Relaxed structures from a DFT study of Sb on Cu's site at the 1/2⟨110⟩ 60° dislocation in Cu (Fm-3m)

They can include metastable forms and reference structures, such as a clean host or a free molecule. Learned potentials proposed many of the starting structures, and made any amorphous part.

The defect in the dipole's cell (Cu629Sb), relaxed in PBEsol with the first 423 atoms held:
630
Lattice="38.3183 0 -0.6299 1.134 24.7042 0.6525 0 0 7.559" pbc="T T T"
Cu 37.302 9.267 -0.253
Cu 34.447 11.239 -0.177
Cu 31.819 0.883 -0.057
Cu 25.798 4.902 -0.086
Cu 21.376 4.965 -0.121
Cu 16.905 5.121 -0.135
Cu 22.924 6.986 -0.073
Cu 27.272 6.958 -0.053
Cu 31.613 7.018 -0.056
Cu 18.603 7.118 -0.092
Cu 35.933 7.139 -0.117
Cu 33.022 9.123 -0.106
Cu 30.176 11.139 -0.064
Cu 36.321 1.027 0.007
Cu 33.232 2.956 -0.027
Cu 37.722 3.107 0.033
Cu 30.205 4.933 -0.049
Cu 34.618 5.036 -0.019
Cu 24.434 9.028 -0.037
Cu 28.729 9.04 -0.048
Cu 20.152 9.137 -0.045
Cu 1.882 7.311 0.271
Cu 34.638 21.572 0.59
Cu 36.044 23.65 0.636
Cu 2.519 1.179 0.718
Cu 0.779 5.183 0.729
Cu 37.773 19.651 0.664
Cu 39.147 21.733 0.676
Cu 3.948 3.23 0.837
Cu 36.519 17.538 0.844
Cu 7.054 1.239 0.867
Cu 38.01 13.446 0.908
Cu 11.574 1.232 0.953
Cu 8.514 3.272 1.002
Cu 5.376 5.264 1.049
Cu 36.582 11.314 0.997
Cu 35.155 15.408 1.004
Cu 13.071 3.241 1.051
Cu 19.151 5.034 1.129
Cu 14.624 5.216 1.125
Cu 9.965 5.306 1.124
Cu 38.073 7.225 1.056
Cu 35.164 9.186 1.094
Cu 33.741 13.292 1.095
Cu 34.068 0.947 1.237
Cu 31.001 2.902 1.207
Cu 23.59 4.921 1.154
Cu 28.002 4.907 1.194
Cu 32.408 4.977 1.225
Cu 20.756 7.04 1.176
Cu 25.098 6.959 1.198
Cu 29.444 6.98 1.209
Cu 33.777 7.071 1.185
Cu 16.478 7.215 1.163
Cu 8.213 7.37 1.197
Cu 12.332 7.409 1.169
Cu 26.582 9.021 1.222
Cu 22.288 9.067 1.22
Cu 30.876 9.075 1.191
Cu 18.027 9.23 1.212
Cu 13.807 9.441 1.219
Cu 9.595 9.493 1.25
Cu 32.311 11.181 1.15
Cu 35.471 3.026 1.258
Cu 36.843 5.107 1.274
Cu 5.38 9.435 1.33
Cu 6.79 11.538 1.327
Cu 15.279 11.455 1.26
Cu 11.032 11.574 1.276
Cu 8.23 13.638 1.325
Cu 12.496 13.624 1.302
Cu 9.696 15.72 1.333
Cu 13.987 15.659 1.337
Cu 6.839 17.767 1.347
Cu 3.883 19.775 1.335
Cu 2.234 23.81 1.326
Cu 4.005 7.338 1.35
Cu 2.533 11.462 1.442
Cu 3.964 13.57 1.393
Cu 1.111 15.571 1.445
Cu 5.401 15.675 1.358
Cu 2.503 17.683 1.365
Cu 11.186 17.778 1.36
Cu 8.288 19.837 1.367
Cu 12.703 19.811 1.406
Cu 5.296 21.849 1.355
Cu 9.753 21.882 1.421
Cu 6.732 23.905 1.412
Cu 1.119 9.351 1.524
Cu 14.21 21.822 1.469
Cu 11.227 23.913 1.505
Cu 0.26 1.11 1.93
Cu 35.528 19.575 1.856
Cu 36.899 21.653 1.904
Cu 33.785 23.576 1.852
Cu 38.3 23.733 1.927
Cu 1.669 3.186 1.986
Cu 38.663 17.619 2.031
Cu 4.785 1.219 2.052
Cu 9.318 1.248 2.18
Cu 13.827 1.177 2.232
Cu 6.231 3.251 2.2
Cu 3.078 5.236 2.17
Cu 38.716 11.397 2.162
Cu 37.29 15.494 2.156
Cu 34.39 17.446 2.242
Cu 15.343 3.156 2.32
Cu 10.794 3.279 2.294
Cu 37.302 9.267 2.267
Cu 34.447 11.239 2.343
Cu 35.876 13.363 2.262
Cu 25.798 4.902 2.434
Cu 21.376 4.965 2.399
Cu 16.905 5.121 2.384
Cu 7.662 5.286 2.365
Cu 12.299 5.29 2.387
Cu 22.924 6.986 2.447
Cu 18.603 7.118 2.427
Cu 35.933 7.139 2.403
Cu 14.389 7.326 2.424
Cu 10.282 7.41 2.438
Cu 33.022 9.123 2.414
Cu 31.819 0.883 2.463
Cu 36.321 1.027 2.526
Cu 33.232 2.956 2.492
Cu 30.205 4.933 2.47
Cu 34.618 5.036 2.501
Cu 27.272 6.958 2.466
Cu 31.613 7.018 2.463
Cu 6.117 7.343 2.503
Cu 24.434 9.028 2.483
Cu 28.729 9.04 2.472
Cu 20.152 9.137 2.475
Cu 15.915 9.339 2.473
Cu 7.49 9.461 2.54
Cu 11.7 9.499 2.49
Cu 30.176 11.139 2.456
Cu 17.398 11.351 2.517
Cu 13.156 11.537 2.525
Cu 37.722 3.107 2.552
Cu 4.665 11.505 2.634
Cu 8.911 11.566 2.556
Cu 6.098 13.609 2.611
Cu 10.362 13.648 2.569
Cu 14.627 13.561 2.56
Cu 7.548 15.706 2.6
Cu 11.843 15.705 2.593
Cu 4.669 17.732 2.61
Cu 13.359 17.744 2.632
Cu 9.011 17.784 2.611
Cu 1.675 19.72 2.579
Cu 6.086 19.815 2.609
Cu 10.493 19.836 2.647
Cu 3.066 21.799 2.589
Cu 7.524 21.876 2.647
Cu 4.482 23.87 2.623
Cu 3.256 9.406 2.669
Cu 1.828 13.517 2.715
Cu 3.254 15.63 2.651
Cu 11.98 21.866 2.709
Cu 8.982 23.918 2.724
Cu 1.882 7.311 2.79
Cu 13.468 23.881 2.791
Cu 34.638 21.572 3.11
Cu 2.519 1.179 3.238
Cu 0.779 5.183 3.249
Cu 37.773 19.651 3.183
Cu 39.147 21.733 3.195
Cu 36.044 23.65 3.156
Cu 7.054 1.239 3.387
Cu 3.948 3.23 3.357
Cu 38.01 13.446 3.427
Cu 36.519 17.538 3.364
Cu 11.574 1.232 3.472
Cu 8.514 3.272 3.521
Cu 36.582 11.314 3.517
Cu 35.155 15.408 3.524
Cu 13.071 3.241 3.571
Cu 19.151 5.034 3.649
Cu 14.624 5.216 3.644
Cu 5.376 5.264 3.569
Cu 9.965 5.306 3.644
Cu 38.073 7.225 3.576
Cu 35.164 9.186 3.614
Cu 33.741 13.292 3.615
Cu 31.001 2.902 3.727
Cu 23.59 4.921 3.674
Cu 28.002 4.907 3.713
Cu 32.408 4.977 3.744
Cu 20.756 7.04 3.696
Cu 25.098 6.959 3.718
Cu 29.444 6.98 3.729
Cu 33.777 7.071 3.705
Cu 16.478 7.215 3.683
Cu 8.213 7.37 3.717
Cu 12.332 7.409 3.689
Cu 26.582 9.021 3.741
Cu 22.288 9.067 3.739
Cu 30.876 9.075 3.711
Cu 18.027 9.23 3.732
Cu 13.807 9.441 3.739
Cu 32.311 11.181 3.669
Cu 34.068 0.947 3.757
Cu 35.471 3.026 3.777
Cu 36.843 5.107 3.793
Cu 5.38 9.435 3.849
Cu 9.595 9.493 3.769
Cu 6.79 11.538 3.847
Cu 15.279 11.455 3.779
Cu 11.032 11.574 3.796
Cu 8.23 13.638 3.844
Cu 12.496 13.624 3.822
Cu 2.234 23.81 3.846
Cu 4.005 7.338 3.87
Cu 3.964 13.57 3.913
Cu 5.401 15.675 3.878
Cu 9.696 15.72 3.853
Cu 13.987 15.659 3.857
Cu 2.503 17.683 3.885
Cu 6.839 17.767 3.866
Cu 11.186 17.778 3.88
Cu 3.883 19.775 3.854
Cu 8.288 19.837 3.887
Cu 12.703 19.811 3.925
Cu 5.296 21.849 3.875
Cu 9.753 21.882 3.941
Cu 6.732 23.905 3.932
Cu 1.119 9.351 4.043
Cu 2.533 11.462 3.961
Cu 1.111 15.571 3.965
Cu 14.21 21.822 3.989
Cu 11.227 23.913 4.024
Cu 0.26 1.11 4.449
Cu 35.528 19.575 4.376
Cu 36.899 21.653 4.424
Cu 33.785 23.576 4.372
Cu 38.3 23.733 4.447
Cu 1.669 3.186 4.505
Cu 38.663 17.619 4.55
Cu 4.785 1.219 4.571
Cu 9.318 1.248 4.7
Cu 6.231 3.251 4.719
Cu 3.078 5.236 4.69
Cu 38.716 11.397 4.681
Cu 37.29 15.494 4.676
Cu 13.827 1.177 4.751
Cu 15.343 3.156 4.84
Cu 10.794 3.279 4.814
Cu 37.302 9.267 4.786
Cu 35.876 13.363 4.781
Cu 34.39 17.446 4.762
Cu 21.376 4.965 4.919
Cu 16.905 5.121 4.904
Cu 7.662 5.286 4.885
Cu 12.299 5.29 4.907
Cu 18.603 7.118 4.947
Cu 35.933 7.139 4.922
Cu 14.389 7.326 4.943
Cu 33.022 9.123 4.934
Cu 34.447 11.239 4.862
Cu 31.819 0.883 4.982
Cu 36.321 1.027 5.046
Cu 33.232 2.956 5.012
Cu 25.798 4.902 4.953
Cu 30.205 4.933 4.99
Cu 34.618 5.036 5.02
Cu 22.924 6.986 4.966
Cu 27.272 6.958 4.986
Cu 31.613 7.018 4.983
Cu 6.117 7.343 5.022
Cu 10.282 7.41 4.958
Cu 24.434 9.028 5.003
Cu 28.729 9.04 4.992
Cu 20.152 9.137 4.994
Cu 15.915 9.339 4.992
Cu 11.7 9.499 5.01
Cu 30.176 11.139 4.975
Cu 17.398 11.351 5.037
Cu 13.156 11.537 5.045
Cu 37.722 3.107 5.072
Cu 7.49 9.461 5.06
Cu 8.911 11.566 5.076
Cu 6.098 13.609 5.131
Cu 10.362 13.648 5.089
Cu 14.627 13.561 5.08
Cu 7.548 15.706 5.12
Cu 11.843 15.705 5.113
Cu 4.669 17.732 5.129
Cu 9.011 17.784 5.13
Cu 1.675 19.72 5.099
Cu 6.086 19.815 5.129
Cu 3.066 21.799 5.109
Cu 4.482 23.87 5.142
Cu 3.256 9.406 5.188
Cu 4.665 11.505 5.153
Cu 1.828 13.517 5.234
Cu 3.254 15.63 5.17
Cu 13.359 17.744 5.151
Cu 10.493 19.836 5.167
Cu 7.524 21.876 5.167
Cu 11.98 21.866 5.229
Cu 8.982 23.918 5.244
Cu 1.882 7.311 5.31
Cu 13.468 23.881 5.311
Cu 34.638 21.571 5.63
Cu 37.773 19.651 5.703
Cu 39.147 21.733 5.715
Cu 36.044 23.65 5.675
Cu 2.519 1.179 5.758
Cu 0.779 5.183 5.768
Cu 7.054 1.239 5.907
Cu 3.948 3.23 5.877
Cu 38.01 13.446 5.947
Cu 36.519 17.538 5.883
Cu 11.574 1.232 5.992
Cu 8.514 3.272 6.041
Cu 36.582 11.314 6.036
Cu 35.155 15.408 6.043
Cu 13.071 3.241 6.09
Cu 5.376 5.264 6.088
Cu 38.073 7.225 6.096
Cu 35.164 9.186 6.133
Cu 33.741 13.292 6.134
Cu 31.001 2.902 6.247
Cu 23.59 4.921 6.194
Cu 28.002 4.907 6.233
Cu 19.151 5.034 6.168
Cu 14.624 5.216 6.164
Cu 9.965 5.306 6.164
Cu 20.756 7.04 6.215
Cu 25.098 6.959 6.237
Cu 29.444 6.98 6.249
Cu 33.777 7.071 6.224
Cu 16.478 7.215 6.202
Cu 8.213 7.37 6.236
Cu 12.332 7.409 6.209
Cu 30.876 9.075 6.231
Cu 32.311 11.181 6.189
Cu 34.068 0.947 6.277
Cu 35.471 3.026 6.297
Cu 32.408 4.977 6.264
Cu 36.843 5.107 6.313
Cu 26.582 9.021 6.261
Cu 22.288 9.067 6.259
Cu 18.027 9.23 6.251
Cu 13.807 9.441 6.258
Cu 9.595 9.493 6.289
Cu 15.279 11.455 6.299
Cu 11.032 11.574 6.316
Cu 12.496 13.624 6.342
Cu 4.005 7.338 6.389
Cu 5.38 9.435 6.369
Cu 6.79 11.538 6.367
Cu 3.964 13.57 6.433
Cu 8.23 13.638 6.364
Cu 5.401 15.675 6.397
Cu 9.696 15.72 6.373
Cu 13.987 15.659 6.377
Cu 2.503 17.683 6.404
Cu 6.839 17.767 6.386
Cu 11.186 17.778 6.4
Cu 3.883 19.775 6.374
Cu 8.288 19.837 6.406
Cu 12.703 19.811 6.445
Cu 5.296 21.849 6.395
Cu 2.234 23.81 6.365
Cu 2.533 11.462 6.481
Cu 1.111 15.571 6.484
Cu 14.21 21.822 6.509
Cu 9.753 21.882 6.461
Cu 6.732 23.905 6.452
Cu 11.227 23.913 6.544
Cu 1.119 9.351 6.563
Cu 35.528 19.575 6.895
Cu 36.899 21.653 6.944
Cu 33.785 23.576 6.892
Cu 0.26 1.11 6.969
Cu 1.669 3.186 7.025
Cu 38.3 23.733 6.966
Cu 4.785 1.219 7.091
Cu 38.663 17.619 7.07
Cu 9.318 1.248 7.22
Cu 6.231 3.251 7.239
Cu 3.078 5.236 7.209
Cu 38.716 11.397 7.201
Cu 37.29 15.494 7.196
Cu 13.827 1.177 7.271
Cu 10.794 3.279 7.334
Cu 35.876 13.363 7.301
Cu 34.39 17.446 7.281
Cu 15.343 3.156 7.359
Cu 7.662 5.286 7.405
Cu 12.299 5.29 7.426
Cu 6.117 7.343 7.542
Cu 14.389 7.326 7.463
Cu 10.282 7.41 7.478
Cu 15.915 9.339 7.512
Cu 11.7 9.499 7.53
Cu 7.49 9.461 7.58
Cu 17.398 11.351 7.556
Cu 13.156 11.537 7.565
Cu 8.911 11.566 7.595
Cu 10.362 13.648 7.61
Cu 14.627 13.561 7.599
Cu 7.548 15.706 7.64
Cu 11.843 15.705 7.633
Cu 4.669 17.732 7.649
Cu 1.675 19.72 7.619
Cu 6.086 19.815 7.648
Cu 3.066 21.799 7.628
Cu 3.256 9.406 7.708
Cu 4.665 11.505 7.673
Cu 6.098 13.609 7.651
Cu 3.254 15.63 7.69
Cu 13.359 17.744 7.671
Cu 9.011 17.784 7.651
Cu 10.493 19.836 7.686
Cu 7.524 21.876 7.688
Cu 11.98 21.866 7.75
Cu 4.482 23.87 7.662
Cu 1.828 13.517 7.754
Cu 8.982 23.918 7.763
Cu 13.468 23.881 7.83
Cu 18.333 1.001 -0.261
Cu 27.33 0.837 -0.151
Cu 22.831 0.86 -0.223
Cu 19.849 2.977 -0.182
Cu 24.318 2.873 -0.145
Cu 28.775 2.874 -0.082
Cu 31.609 13.242 -0.092
Cu 25.915 11.081 -0.016
Cu 21.643 11.154 -0.004
Cu 23.114 13.166 0.029
Cu 27.363 13.175 -0.007
Cu 28.783 15.282 0.003
Cu 30.167 17.392 0.026
Cu 24.576 15.187 0.062
Cu 20.344 15.365 0.082
Cu 26.001 17.301 0.104
Cu 21.849 17.355 0.13
Sb 24.052 19.446 0.172
Cu 28.706 19.463 0.203
Cu 20.919 21.584 0.246
Cu 25.617 21.53 0.285
Cu 22.461 23.572 0.333
Cu 33.248 19.514 0.441
Cu 30.108 21.504 0.388
Cu 27.019 23.525 0.396
Cu 31.534 23.536 0.529
Cu 20.582 0.92 1.013
Cu 16.079 1.094 0.986
Cu 25.076 0.83 1.066
Cu 22.087 2.909 1.095
Cu 26.546 2.861 1.145
Cu 17.602 3.062 1.067
Cu 29.576 0.849 1.161
Cu 28.046 11.106 1.226
Cu 29.484 13.207 1.218
Cu 30.895 15.307 1.208
Cu 32.273 17.399 1.161
Cu 23.778 11.095 1.253
Cu 19.516 11.244 1.256
Cu 25.245 13.138 1.276
Cu 20.987 13.252 1.296
Cu 16.751 13.47 1.3
Cu 22.453 15.246 1.335
Cu 26.679 15.243 1.301
Cu 18.24 15.487 1.345
Cu 28.068 17.376 1.345
Cu 23.921 17.209 1.407
Cu 19.781 17.504 1.395
Cu 15.517 17.682 1.383
Cu 17.124 19.688 1.431
Cu 26.479 19.442 1.456
Cu 21.564 19.505 1.458
Cu 30.957 19.481 1.538
Cu 18.674 21.67 1.497
Cu 23.182 21.54 1.555
Cu 27.84 21.495 1.585
Cu 24.73 23.51 1.62
Cu 20.204 23.644 1.578
Cu 15.708 23.819 1.55
Cu 29.271 23.519 1.717
Cu 32.371 21.519 1.755
Cu 22.829 0.852 2.297
Cu 18.331 1.003 2.258
Cu 19.849 2.977 2.337
Cu 27.32 0.824 2.368
Cu 24.317 2.869 2.376
Cu 28.772 2.87 2.438
Cu 31.609 13.242 2.427
Cu 33.021 15.342 2.379
Cu 25.915 11.081 2.504
Cu 21.643 11.156 2.516
Cu 23.116 13.17 2.549
Cu 27.364 13.175 2.513
Cu 28.785 15.284 2.522
Cu 30.164 17.395 2.547
Cu 18.869 13.364 2.559
Cu 24.581 15.191 2.587
Cu 20.35 15.375 2.603
Cu 16.119 15.582 2.602
Cu 25.986 17.329 2.629
Cu 17.662 17.602 2.649
Cu 21.862 17.382 2.657
Cu 23.995 19.419 2.749
Cu 28.69 19.461 2.728
Cu 19.351 19.604 2.703
Cu 14.909 19.76 2.681
Cu 16.436 21.755 2.745
Cu 25.517 21.456 2.809
Cu 20.925 21.58 2.77
Cu 17.953 23.735 2.824
Cu 30.095 21.498 2.91
Cu 26.987 23.492 2.916
Cu 22.457 23.567 2.857
Cu 33.248 19.514 2.96
Cu 31.527 23.532 3.05
Cu 20.58 0.922 3.532
Cu 16.08 1.093 3.506
Cu 25.07 0.819 3.585
Cu 22.087 2.909 3.613
Cu 17.601 3.063 3.587
Cu 29.567 0.842 3.679
Cu 26.543 2.856 3.664
Cu 28.045 11.106 3.745
Cu 29.484 13.208 3.738
Cu 30.896 15.307 3.727
Cu 32.273 17.398 3.679
Cu 23.779 11.097 3.773
Cu 19.517 11.246 3.776
Cu 25.247 13.141 3.796
Cu 20.989 13.259 3.815
Cu 16.751 13.47 3.82
Cu 26.683 15.245 3.818
Cu 22.46 15.262 3.853
Cu 18.24 15.487 3.864
Cu 23.928 17.268 3.9
Cu 28.063 17.378 3.864
Cu 19.779 17.505 3.914
Cu 15.519 17.682 3.903
Cu 26.377 19.431 3.953
Cu 21.649 19.512 3.957
Cu 17.124 19.689 3.951
Cu 23.212 21.493 4.035
Cu 18.675 21.673 4.015
Cu 30.96 19.48 4.055
Cu 27.805 21.468 4.1
Cu 24.719 23.498 4.142
Cu 20.201 23.647 4.095
Cu 15.708 23.819 4.07
Cu 29.251 23.504 4.235
Cu 32.372 21.518 4.273
Cu 22.828 0.857 4.816
Cu 18.332 1.002 4.778
Cu 27.316 0.822 4.888
Cu 24.317 2.87 4.893
Cu 19.849 2.977 4.857
Cu 31.609 13.242 4.947
Cu 33.021 15.342 4.899
Cu 28.771 2.869 4.957
Cu 25.915 11.082 5.023
Cu 21.643 11.157 5.035
Cu 27.365 13.174 5.034
Cu 28.784 15.284 5.042
Cu 23.115 13.173 5.068
Cu 18.869 13.364 5.078
Cu 24.58 15.195 5.096
Cu 20.349 15.375 5.12
Cu 16.119 15.582 5.122
Cu 25.987 17.329 5.145
Cu 30.165 17.393 5.065
Cu 24.007 19.411 5.149
Cu 21.862 17.385 5.163
Cu 17.662 17.602 5.171
Cu 28.7 19.459 5.235
Cu 19.355 19.605 5.21
Cu 14.909 19.76 5.201
Cu 25.52 21.455 5.312
Cu 20.926 21.584 5.277
Cu 16.436 21.755 5.265
Cu 17.954 23.735 5.344
Cu 30.103 21.498 5.426
Cu 26.982 23.49 5.437
Cu 22.454 23.576 5.364
Cu 33.249 19.514 5.48
Cu 31.53 23.533 5.567
Cu 16.08 1.093 6.026
Cu 25.072 0.832 6.104
Cu 20.582 0.921 6.053
Cu 22.087 2.91 6.133
Cu 17.602 3.062 6.107
Cu 29.576 0.849 6.199
Cu 26.544 2.86 6.183
Cu 30.895 15.306 6.247
Cu 32.274 17.398 6.199
Cu 23.778 11.096 6.291
Cu 28.045 11.105 6.265
Cu 19.516 11.244 6.295
Cu 25.245 13.14 6.315
Cu 29.484 13.207 6.258
Cu 20.986 13.253 6.335
Cu 16.751 13.47 6.339
Cu 26.679 15.244 6.335
Cu 22.453 15.25 6.372
Cu 18.24 15.487 6.383
Cu 23.923 17.216 6.39
Cu 28.07 17.374 6.381
Cu 19.781 17.504 6.432
Cu 15.518 17.682 6.422
Cu 26.486 19.436 6.45
Cu 21.569 19.506 6.458
Cu 17.125 19.688 6.471
Cu 23.176 21.553 6.516
Cu 18.675 21.67 6.534
Cu 30.961 19.481 6.577
Cu 27.845 21.492 6.613
Cu 20.205 23.645 6.616
Cu 15.708 23.819 6.59
Cu 24.726 23.514 6.659
Cu 32.375 21.519 6.793
Cu 29.273 23.518 6.754
Cu 33.021 15.342 7.419
Cu 18.868 13.361 7.598
Cu 16.119 15.581 7.641
Cu 17.66 17.599 7.69
Cu 19.348 19.602 7.736
Cu 14.909 19.76 7.72
Cu 16.438 21.755 7.784
Cu 17.955 23.734 7.863
